Relaxed structures from a DFT study of the Σ43 (761)[-111] symmetric tilt grain boundary in bcc Nb

They can include metastable forms and reference structures, such as a clean host or a free molecule. Learned potentials proposed many of the starting structures, and made any amorphous part.

One form of the boundary (Nb86), relaxed in r2SCAN:
86
Lattice="2.8609 0 0 0.9536 17.687 0 0 0 30.7769" pbc="T T T"
Nb 2.146 13.265 0.064
Nb 1.159 15.958 0.552
Nb 2.109 0.913 0.986
Nb 1.2 3.574 1.2
Nb 3.152 6.262 1.325
Nb 2.195 8.973 1.626
Nb 1.208 11.651 2.153
Nb 3.068 14.331 2.617
Nb 2.119 17.043 3.113
Nb 0.263 1.953 3.492
Nb 2.226 4.606 3.594
Nb 1.259 7.322 3.682
Nb 3.156 10.027 4.153
Nb 2.074 12.559 4.767
Nb 1.069 15.25 5.044
Nb 2.149 0.482 5.785
Nb 1.304 3.16 5.938
Nb 0.379 5.782 5.93
Nb 2.317 8.482 6.084
Nb 0.997 10.792 7.141
Nb 2.878 13.431 7.202
Nb 1.827 16.131 7.352
Nb 1.35 7.288 8.165
Nb 2.401 4.587 8.316
Nb 0.52 1.948 8.377
Nb 2.794 17.326 9.434
Nb 1.781 12.004 9.58
Nb 0.856 14.626 9.588
Nb 2.625 9.326 9.733
Nb 0.593 6.406 10.474
Nb 1.597 3.716 10.75
Nb 2.679 1.183 11.365
Nb 1.735 16.166 11.836
Nb 2.702 13.45 11.923
Nb 0.739 10.797 12.025
Nb 1.642 8.2 12.405
Nb 2.591 5.488 12.9
Nb 0.731 2.808 13.365
Nb 1.718 0.13 13.892
Nb 3.628 15.105 14.192
Nb 1.677 12.417 14.318
Nb 2.586 9.757 14.532
Nb 0.683 7.114 14.965
Nb 1.669 4.422 15.453
Nb 2.655 1.729 15.941
Nb 1.705 16.774 16.374
Nb 2.614 14.113 16.588
Nb 0.663 11.425 16.714
Nb 1.62 8.714 17.014
Nb 2.607 6.036 17.541
Nb 0.747 3.356 18.006
Nb 1.696 0.644 18.501
Nb 3.552 15.734 18.881
Nb 1.589 13.081 18.983
Nb 2.556 10.365 19.07
Nb 0.658 7.66 19.541
Nb 1.741 5.128 20.155
Nb 2.745 2.437 20.432
Nb 1.666 17.205 21.173
Nb 3.436 11.905 21.318
Nb 2.51 14.527 21.326
Nb 1.497 9.205 21.472
Nb 2.818 6.895 22.529
Nb 0.936 4.256 22.59
Nb 1.988 1.556 22.74
Nb 2.465 10.399 23.554
Nb 1.413 13.1 23.704
Nb 3.294 15.739 23.765
Nb 1.02 0.361 24.822
Nb 2.959 3.061 24.976
Nb 2.033 5.683 24.968
Nb 1.189 8.361 25.121
Nb 3.222 11.281 25.862
Nb 2.217 13.971 26.139
Nb 1.135 16.504 26.753
Nb 2.079 1.521 27.224
Nb 1.112 4.237 27.312
Nb 3.075 6.89 27.414
Nb 2.172 9.487 27.793
Nb 1.224 12.199 28.289
Nb 3.084 14.879 28.753
Nb 2.097 17.557 29.28
Nb 0.186 2.581 29.581
Nb 2.138 5.27 29.706
Nb 1.229 7.93 29.92
Nb 3.132 10.573 30.353

One form of the boundary (Nb88), relaxed in r2SCAN:
88
Lattice="2.8609 0 0 0.9536 17.687 0 0 0 31.4948" pbc="T T T"
Nb 1.35 0.948 0.157
Nb 1.286 13.316 0.327
Nb 3.231 15.935 0.325
Nb 2.111 10.642 0.464
Nb 2.93 7.716 1.166
Nb 1.092 5.005 1.436
Nb 2.196 2.475 2.091
Nb 1.264 17.467 2.568
Nb 2.233 14.76 2.677
Nb 3.106 12.127 2.782
Nb 1.11 9.542 3.11
Nb 2.069 6.813 3.553
Nb 0.24 4.117 4.058
Nb 1.24 1.411 4.629
Nb 3.19 16.389 4.933
Nb 1.221 13.74 5.117
Nb 2.085 11.134 5.307
Nb 3.019 8.502 5.617
Nb 1.164 5.785 6.063
Nb 2.174 3.059 6.64
Nb 0.318 0.341 7.087
Nb 2.206 15.396 7.396
Nb 3.071 12.791 7.587
Nb 1.101 10.141 7.77
Nb 2.098 7.432 8.074
Nb 3.098 4.726 8.645
Nb 1.269 2.03 9.15
Nb 3.182 16.988 9.594
Nb 1.185 14.403 9.922
Nb 2.058 11.77 10.027
Nb 3.027 9.063 10.136
Nb 1.142 6.369 10.612
Nb 2.246 3.838 11.267
Nb 0.408 1.127 11.537
Nb 2.18 15.889 12.24
Nb 1.06 10.596 12.379
Nb 3.005 13.215 12.376
Nb 1.987 7.895 12.547
Nb 0.46 5.594 13.632
Nb 1.438 2.952 13.697
Nb 2.496 0.24 13.828
Nb 2.972 9.084 14.623
Nb 1.915 11.796 14.754
Nb 0.937 14.438 14.819
Nb 2.464 16.739 15.904
Nb 0.583 1.752 16.072
Nb 2.528 4.371 16.075
Nb 1.703 7.045 16.211
Nb 0.885 9.971 16.914
Nb 2.723 12.682 17.184
Nb 1.618 15.212 17.839
Nb 2.55 0.22 18.315
Nb 1.581 2.927 18.424
Nb 0.708 5.56 18.529
Nb 2.705 8.145 18.858
Nb 1.746 10.874 19.301
Nb 3.575 13.57 19.806
Nb 2.575 16.276 20.377
Nb 0.624 1.298 20.681
Nb 2.594 3.947 20.864
Nb 1.729 6.553 21.055
Nb 0.795 9.185 21.364
Nb 2.651 11.902 21.811
Nb 1.641 14.628 22.388
Nb 3.496 17.345 22.834
Nb 1.608 2.291 23.144
Nb 0.744 4.896 23.334
Nb 2.713 7.546 23.518
Nb 1.717 10.255 23.822
Nb 0.717 12.961 24.393
Nb 2.545 15.657 24.898
Nb 0.633 0.699 25.341
Nb 2.629 3.284 25.669
Nb 1.757 5.917 25.774
Nb 0.787 8.624 25.883
Nb 2.673 11.318 26.36
Nb 1.568 13.849 27.015
Nb 3.407 16.56 27.285
Nb 1.635 1.798 27.987
Nb 0.809 4.472 28.124
Nb 2.755 7.091 28.126
Nb 1.827 9.792 28.294
Nb 3.354 12.093 29.38
Nb 2.376 14.735 29.444
Nb 1.319 17.447 29.575
Nb 0.842 8.603 30.371
Nb 1.899 5.891 30.502
Nb 2.877 3.249 30.566

One form of the boundary (Nb88), relaxed in r2SCAN:
88
Lattice="2.8609 0 0 0.9536 17.687 0 0 0 31.4972" pbc="T T T"
Nb 2.148 12.962 0.061
Nb 1.115 15.658 0.566
Nb 2.063 0.7 1.007
Nb 1.199 3.285 1.336
Nb 0.327 5.917 1.441
Nb 2.219 8.624 1.55
Nb 1.244 11.319 2.029
Nb 2.999 13.851 2.684
Nb 1.977 16.563 2.953
Nb 0.203 1.8 3.654
Nb 2.24 4.473 3.792
Nb 1.325 7.091 3.794
Nb 3.258 9.791 3.96
Nb 1.922 12.093 5.048
Nb 0.945 14.737 5.111
Nb 2.749 17.449 5.244
Nb 2.272 8.605 6.037
Nb 1.445 3.25 6.233
Nb 0.468 5.893 6.171
Nb 2.781 0.947 7.322
Nb 2.717 13.317 7.49
Nb 1.802 15.934 7.488
Nb 0.68 10.644 7.628
Nb 1.5 7.719 8.329
Nb 2.522 5.008 8.598
Nb 0.767 2.476 9.253
Nb 2.696 17.468 9.732
Nb 0.804 14.76 9.841
Nb 1.676 12.129 9.945
Nb 2.54 9.544 10.275
Nb 0.639 6.815 10.716
Nb 1.671 4.118 11.22
Nb 2.672 1.413 11.791
Nb 1.761 16.391 12.097
Nb 2.652 13.74 12.28
Nb 0.654 11.134 12.471
Nb 1.588 8.501 12.78
Nb 2.594 5.784 13.227
Nb 0.744 3.059 13.803
Nb 1.75 0.342 14.25
Nb 3.637 15.396 14.56
Nb 1.64 12.79 14.75
Nb 2.531 10.139 14.933
Nb 0.666 7.43 15.239
Nb 1.667 4.725 15.81
Nb 2.699 2.029 16.315
Nb 1.751 16.987 16.756
Nb 2.616 14.402 17.085
Nb 3.487 11.77 17.19
Nb 1.595 9.063 17.298
Nb 2.571 6.368 17.777
Nb 0.816 3.836 18.432
Nb 1.838 1.124 18.702
Nb 3.612 15.887 19.402
Nb 2.49 10.596 19.542
Nb 1.574 13.214 19.54
Nb 0.557 7.896 19.709
Nb 1.893 5.594 20.797
Nb 2.869 2.95 20.859
Nb 1.065 0.238 20.993
Nb 1.542 9.082 21.786
Nb 3.346 11.794 21.919
Nb 2.369 14.437 21.982
Nb 1.033 16.74 23.07
Nb 2.013 1.753 23.236
Nb 1.097 4.37 23.238
Nb 3.135 7.043 23.376
Nb 2.314 9.968 24.077
Nb 1.292 12.679 24.346
Nb 3.048 15.211 25.001
Nb 1.119 0.219 25.48
Nb 3.01 2.926 25.589
Nb 2.139 5.558 25.694
Nb 1.275 8.143 26.023
Nb 3.176 10.872 26.464
Nb 2.144 13.568 26.969
Nb 1.143 16.274 27.54
Nb 2.054 1.296 27.846
Nb 1.163 3.947 28.029
Nb 3.16 6.553 28.219
Nb 2.227 9.186 28.529
Nb 1.221 11.903 28.975
Nb 3.07 14.628 29.552
Nb 2.064 17.345 29.999
Nb 0.177 2.291 30.308
Nb 2.175 4.897 30.498
Nb 1.284 7.547 30.682
Nb 3.148 10.257 30.988

One form of the boundary (Nb84), relaxed in r2SCAN:
84
Lattice="2.8609 0 0 0.9536 17.687 0 0 0 30.0677" pbc="T T T"
Nb 1.362 13.496 0.132
Nb 2.457 10.806 0.281
Nb 0.876 8.476 1.275
Nb 0.866 0.508 1.549
Nb 2.804 3.137 1.481
Nb 1.83 5.794 1.489
Nb 2.631 15.559 1.794
Nb 3.473 12.807 2.485
Nb 1.685 10.177 3.087
Nb 2.721 7.412 3.657
Nb 0.877 4.645 3.791
Nb 1.813 1.96 3.88
Nb 3.653 17.068 4.106
Nb 1.65 14.54 4.536
Nb 2.593 11.881 5.022
Nb 0.766 9.144 5.595
Nb 1.789 6.353 5.968
Nb 2.764 3.592 6.14
Nb 0.826 0.953 6.383
Nb 2.635 16.067 6.758
Nb 3.541 13.473 7.139
Nb 1.663 10.773 7.574
Nb 2.69 8.067 8.052
Nb 0.805 5.317 8.316
Nb 1.771 2.596 8.543
Nb 3.639 17.66 8.984
Nb 1.676 15.079 9.345
Nb 2.632 12.414 9.619
Nb 0.73 9.628 10.102
Nb 1.682 6.965 10.501
Nb 2.665 4.258 10.662
Nb 0.744 1.564 11.073
Nb 2.729 16.771 11.664
Nb 0.803 14.173 11.796
Nb 1.801 11.41 12.006
Nb 2.61 8.424 12.756
Nb 0.63 5.75 12.91
Nb 1.568 3.067 13.049
Nb 1.9 15.801 14.135
Nb 2.864 0.764 14.159
Nb 2.831 13.158 14.165
Nb 1.011 10.478 14.263
Nb 2.452 4.191 15.166
Nb 1.357 6.881 15.314
Nb 2.939 9.211 16.309
Nb 1.984 11.893 16.523
Nb 1.011 14.55 16.515
Nb 2.948 17.179 16.582
Nb 1.184 2.128 16.828
Nb 0.341 4.88 17.519
Nb 2.129 7.51 18.121
Nb 1.093 10.275 18.691
Nb 2.937 13.042 18.824
Nb 2.002 15.727 18.914
Nb 0.162 0.619 19.14
Nb 2.165 3.147 19.57
Nb 1.221 5.806 20.056
Nb 3.049 8.543 20.629
Nb 2.026 11.334 21.002
Nb 1.05 14.095 21.173
Nb 2.989 16.734 21.417
Nb 1.179 1.62 21.792
Nb 0.274 4.214 22.173
Nb 2.152 6.914 22.608
Nb 1.124 9.619 23.086
Nb 3.009 12.37 23.35
Nb 2.044 15.091 23.577
Nb 0.175 0.027 24.018
Nb 2.139 2.608 24.379
Nb 1.183 5.273 24.653
Nb 3.085 8.059 25.136
Nb 2.132 10.722 25.535
Nb 1.149 13.429 25.696
Nb 3.07 16.123 26.107
Nb 1.085 0.916 26.698
Nb 3.012 3.514 26.829
Nb 2.014 6.277 27.04
Nb 1.204 9.263 27.789
Nb 3.185 11.937 27.944
Nb 2.247 14.62 28.083
Nb 1.914 1.886 29.169
Nb 0.984 4.529 29.199
Nb 0.95 16.923 29.193
Nb 2.804 7.209 29.297

One form of the boundary (Nb80), relaxed in r2SCAN:
80
Lattice="2.8609 0 0 0.9536 17.687 0 0 0 28.6244" pbc="T T T"
Nb 0.765 0.753 0.155
Nb 2.568 3.512 0.604
Nb 1.549 6.239 1.058
Nb 0.592 8.892 1.286
Nb 2.535 11.562 1.476
Nb 1.669 14.264 1.879
Nb 3.658 16.856 2.308
Nb 1.714 1.864 2.582
Nb 0.682 4.595 3.094
Nb 2.452 7.129 3.604
Nb 1.506 9.75 3.698
Nb 3.422 12.493 3.863
Nb 2.662 15.395 4.567
Nb 0.862 0.358 4.773
Nb 2.771 3.04 5.007
Nb 1.428 5.397 6.046
Nb 0.437 8.065 6.048
Nb 2.379 10.701 6.07
Nb 1.363 13.367 6.139
Nb 1.859 1.869 7.066
Nb 1.047 16.875 7.177
Nb 2.311 14.576 8.207
Nb 1.341 9.282 8.448
Nb 3.25 11.915 8.435
Nb 2.269 6.654 8.472
Nb 0.248 3.994 8.656
Nb 1.09 1.214 9.405
Nb 3.11 16.279 10.013
Nb 1.281 13.52 10.592
Nb 2.296 10.767 10.78
Nb 3.218 8.097 10.852
Nb 1.252 5.509 10.984
Nb 2.132 2.985 11.399
Nb 0.194 0.324 11.936
Nb 2.178 15.25 12.503
Nb 3.221 12.464 12.93
Nb 1.329 9.73 13.172
Nb 2.245 7.085 13.32
Nb 0.251 4.489 13.589
Nb 1.149 1.926 14.041
Nb 3.049 16.934 14.467
Nb 1.246 14.175 14.917
Nb 2.265 11.448 15.37
Nb 3.223 8.795 15.598
Nb 1.279 6.125 15.788
Nb 2.145 3.423 16.191
Nb 0.156 0.831 16.62
Nb 2.101 15.823 16.894
Nb 3.132 13.092 17.406
Nb 1.362 10.558 17.916
Nb 2.308 7.937 18.01
Nb 0.393 5.194 18.175
Nb 1.153 2.292 18.879
Nb 2.953 17.329 19.085
Nb 1.043 14.647 19.319
Nb 1.436 6.986 20.383
Nb 3.377 9.622 20.36
Nb 2.387 12.29 20.358
Nb 2.452 4.32 20.451
Nb 1.955 15.818 21.379
Nb 2.767 0.812 21.489
Nb 1.503 3.111 22.519
Nb 0.564 5.772 22.747
Nb 2.474 8.405 22.761
Nb 1.545 11.033 22.784
Nb 3.566 13.693 22.968
Nb 2.725 16.473 23.718
Nb 0.705 1.408 24.325
Nb 2.533 4.166 24.904
Nb 1.519 6.919 25.093
Nb 0.597 9.59 25.165
Nb 2.562 12.178 25.296
Nb 1.683 14.702 25.712
Nb 3.62 17.363 26.248
Nb 1.636 2.437 26.815
Nb 0.594 5.223 27.242
Nb 2.485 7.957 27.484
Nb 1.569 10.602 27.632
Nb 3.563 13.198 27.901
Nb 2.665 15.761 28.353

The cleaved cell (Nb88), relaxed in r2SCAN:
88
Lattice="2.8609 0 0 0.9536 17.687 0 0 0 44.4948" pbc="T T F"
Nb 1.225 8.684 6.918
Nb 2.188 6.155 7.199
Nb 0.259 3.521 7.599
Nb 1.214 0.828 7.916
Nb 3.039 15.906 8.213
Nb 1.015 13.289 8.46
Nb 2.091 10.504 8.744
Nb 3.115 7.81 9.256
Nb 1.225 5.113 9.628
Nb 2.176 2.45 9.984
Nb 1.19 17.49 10.321
Nb 2.073 14.842 10.605
Nb 2.972 12.191 10.832
Nb 1.108 9.517 11.285
Nb 2.156 6.78 11.714
Nb 0.289 4.058 12.148
Nb 1.229 1.389 12.516
Nb 3.1 16.446 12.823
Nb 1.122 13.839 13.102
Nb 2.047 11.212 13.349
Nb 3.052 8.48 13.713
Nb 1.206 5.718 14.185
Nb 2.202 2.99 14.658
Nb 0.288 0.319 15.035
Nb 2.138 15.423 15.374
Nb 3.005 12.823 15.597
Nb 1.083 10.148 15.799
Nb 2.121 7.403 16.152
Nb 0.273 4.68 16.709
Nb 1.279 1.978 17.154
Nb 3.149 16.959 17.585
Nb 1.142 14.381 17.927
Nb 2.031 11.76 18.044
Nb 3.029 9.046 18.175
Nb 1.164 6.332 18.678
Nb 2.266 3.791 19.295
Nb 0.404 1.085 19.544
Nb 2.162 15.856 20.25
Nb 1.052 10.569 20.405
Nb 2.985 13.185 20.395
Nb 1.981 7.875 20.585
Nb 1.439 2.919 21.717
Nb 0.463 5.561 21.657
Nb 2.494 0.209 21.837
Nb 2.971 9.053 22.658
Nb 1.916 11.762 22.777
Nb 0.94 14.405 22.838
Nb 2.458 16.719 23.91
Nb 0.575 1.726 24.09
Nb 2.508 4.342 24.1
Nb 1.685 7.013 24.245
Nb 0.88 9.929 24.951
Nb 2.743 12.634 25.2
Nb 1.641 15.176 25.817
Nb 2.552 0.203 26.32
Nb 1.555 2.917 26.451
Nb 0.665 5.537 26.568
Nb 2.672 8.115 26.909
Nb 1.756 10.821 27.341
Nb 0.75 13.523 27.786
Nb 2.598 16.247 28.343
Nb 0.606 1.305 28.696
Nb 2.528 3.98 28.897
Nb 1.661 6.58 29.121
Nb 0.764 9.162 29.46
Nb 2.679 11.833 29.837
Nb 1.683 14.561 30.31
Nb 3.529 17.323 30.782
Nb 1.57 2.368 31.146
Nb 0.645 4.995 31.393
Nb 2.623 7.602 31.672
Nb 1.705 10.233 31.979
Nb 0.766 12.902 32.347
Nb 2.633 15.623 32.78
Nb 0.631 0.673 33.209
Nb 2.495 3.348 33.663
Nb 1.596 5.998 33.89
Nb 0.713 8.647 34.174
Nb 2.652 11.294 34.511
Nb 1.702 13.956 34.866
Nb 3.592 16.654 35.239
Nb 1.614 1.66 35.751
Nb 0.538 4.445 36.035
Nb 2.562 7.063 36.282
Nb 1.691 9.672 36.579
Nb 0.735 12.364 36.896
Nb 2.665 14.998 37.296
Nb 1.702 17.527 37.577
